Relaxed crystal structures

BaPbOTe (Pnma), relaxed in r2SCAN+rVV10:
{"group": "Pnma", "cell": {"a": 7.991, "b": 4.598, "c": 12.519}, "sites": [["Ba", "4c", 0.1827, 0.25, 0.0561], ["Pb", "4c", 0.0917, 0.25, 0.7543], ["O", "4c", 0.4616, 0.25, 0.596], ["Te", "4c", 0.1464, 0.25, 0.3529]]}

K2PbTe2 (P21/c), relaxed in r2SCAN+rVV10:
{"group": "P2_1/c", "cell": {"a": 10.791, "b": 6.923, "c": 12.082, "beta": 118.25}, "sites": [["K", "4e", 0.4227, 0.798, 0.3497], ["K", "4e", 0.2554, 0.5007, 0.5201], ["Pb", "4e", 0.0759, 0.3185, 0.1652], ["Te", "4e", 0.0605, -0.2396, 0.157], ["Te", "4e", 0.3906, 0.2915, 0.3231]]}

CaPbTe2 (Fd-3m), relaxed in r2SCAN+rVV10:
{"group": "Fd-3m", "origin": 2, "cell": {"a": 12.878}, "sites": [["Ca", "16c", 0, 0, 0], ["Pb", "16d", 0.5, 0.5, 0.5], ["Te", "32e", 0.2473, 0.2473, 0.2473]]}

BaPbOTe (C2/m), relaxed in r2SCAN+rVV10:
{"group": "C2/m", "cell": {"a": 13.152, "b": 6.251, "c": 6.988, "beta": 64.8}, "sites": [["Ba", "4i", 0.652, 0, 0.7761], ["Pb", "4i", 0.0727, 0, 0.1525], ["O", "4g", 0, 0.2362, 0], ["Te", "4i", 0.2992, 0, 0.7556]]}
